Relaxed structures: P-3m1 HfS2(0001) on Fm-3m Cs2SnCl6(111)

4 cells of HfS2(0001) on 1 of Cs2SnCl6(111), with [1-210] along [10-1]; the film is strained by +0.2% and +0.2% in the plane and +0.1% along its normal. The learned potential PET-MAD placed the film on the substrate, for up to three pairs of terminations. DFT then relaxed up to 6 Å on each side of the interface, with the rest of the substrate held and the rest of the film rigid, and the same atoms of each slab alone.

The interface (24 Cl, 8 Cs, 16 Hf, 32 S and 4 Sn atoms), relaxed in r2SCAN+rVV10:
84
Lattice="7.2744 0 0 -3.6372 6.2998 0 0 0 57.6" pbc="T T F"
Cl 1.733 1.007 6.63
Cl 5.534 1.004 6.633
Cs -0.001 4.2 6.616
Cl 3.634 4.295 6.628
Sn 7.271 0.001 8.03
Cl -0.002 1.998 9.463
Cl -1.909 5.303 9.462
Cl 1.906 5.302 9.462
Cs 3.64 2.105 9.562
Cs 0 0 12.533
Cl 3.637 0.098 12.603
Cl 1.904 3.101 12.603
Cl 5.371 3.101 12.603
Sn 3.637 2.1 14.018
Cl 1.904 1.099 15.434
Cl 5.371 1.099 15.434
Cl 3.637 4.102 15.434
Cs 0 4.2 15.503
Cs 3.637 2.1 18.473
Cl 0 2.198 18.542
Cl -1.734 5.201 18.542
Cl 1.734 5.201 18.542
Sn 0 4.2 19.958
Cs 0 0 21.443
Cl -1.734 3.199 21.373
Cl 1.734 3.199 21.373
Cl 0 6.202 21.373
Cs -0.012 4.188 24.417
Cl 1.712 0.985 24.514
Cl 5.533 0.985 24.513
Cl 3.622 4.293 24.511
Sn 3.622 6.286 25.953
Cl -0.016 2.004 27.337
Cs 3.62 2.085 27.307
Cl -1.904 5.275 27.336
Cl 1.873 5.275 27.336
S 1.806 1.031 30.467
S 5.44 1.031 30.467
S -0.014 4.18 30.466
S 3.623 4.178 30.467
Hf 1.802 3.131 31.904
Hf 5.444 3.13 31.905
Hf -0.014 6.277 31.904
Hf 3.623 6.28 31.894
S -0.014 2.075 33.338
S 3.623 2.08 33.342
S -1.837 5.232 33.338
S 1.809 5.232 33.338
S 1.804 1.034 36.348
S 5.442 1.034 36.348
S -0.014 4.184 36.348
S 3.623 4.184 36.348
Hf 1.804 3.134 37.781
Hf 5.441 3.134 37.781
Hf -0.014 6.284 37.781
Hf 3.623 6.284 37.781
S -0.014 2.084 39.214
S 3.623 2.084 39.214
S -1.833 5.234 39.214
S 1.804 5.234 39.214
S 1.804 1.034 42.24
S 5.442 1.034 42.24
S -0.014 4.184 42.24
S 3.623 4.184 42.24
Hf 1.804 3.134 43.674
Hf 5.441 3.134 43.674
Hf -0.014 6.284 43.674
Hf 3.623 6.284 43.674
S -0.014 2.084 45.106
S 3.623 2.084 45.106
S -1.833 5.234 45.106
S 1.804 5.234 45.106
S 1.809 1.028 48.117
S 5.446 1.028 48.117
S -0.01 4.178 48.117
S 3.628 4.178 48.117
Hf 1.813 3.123 49.549
Hf 5.451 3.123 49.549
Hf -0.005 6.273 49.549
Hf 3.632 6.273 49.549
S -0.008 2.079 50.981
S 3.629 2.079 50.981
S -1.827 5.229 50.981
S 1.81 5.229 50.981

The strained slab of P-3m1 HfS2(0001) alone (16 Hf and 32 S atoms), relaxed in r2SCAN+rVV10:
48
Lattice="7.2744 0 0 -3.6372 6.2998 0 0 0 33.6" pbc="T T F"
S 1.801 1.03 6.551
S 5.438 1.03 6.551
S -0.018 4.18 6.551
S 3.62 4.18 6.551
Hf 1.801 3.129 7.983
Hf 5.438 3.129 7.983
Hf -0.018 6.279 7.983
Hf 3.62 6.279 7.983
S -0.017 2.083 9.413
S 3.62 2.083 9.413
S -1.835 5.233 9.413
S 1.802 5.233 9.413
S 1.804 1.038 12.416
S 5.441 1.038 12.416
S -0.015 4.188 12.416
S 3.622 4.188 12.416
Hf 1.804 3.138 13.849
Hf 5.441 3.138 13.849
Hf -0.015 6.288 13.849
Hf 3.622 6.288 13.849
S -0.015 2.088 15.282
S 3.622 2.088 15.282
S -1.834 5.238 15.282
S 1.804 5.238 15.282
S 1.804 1.038 18.308
S 5.441 1.038 18.308
S -0.015 4.188 18.308
S 3.622 4.188 18.308
Hf 1.804 3.138 19.741
Hf 5.441 3.138 19.741
Hf -0.015 6.288 19.741
Hf 3.622 6.288 19.741
S -0.015 2.088 21.174
S 3.622 2.088 21.174
S -1.834 5.238 21.174
S 1.804 5.238 21.174
S 1.808 1.031 24.185
S 5.445 1.031 24.185
S -0.01 4.181 24.185
S 3.627 4.181 24.185
Hf 1.813 3.126 25.617
Hf 5.45 3.126 25.617
Hf -0.006 6.276 25.617
Hf 3.631 6.276 25.617
S -0.009 2.083 27.049
S 3.628 2.083 27.049
S -1.827 5.233 27.049
S 1.81 5.233 27.049
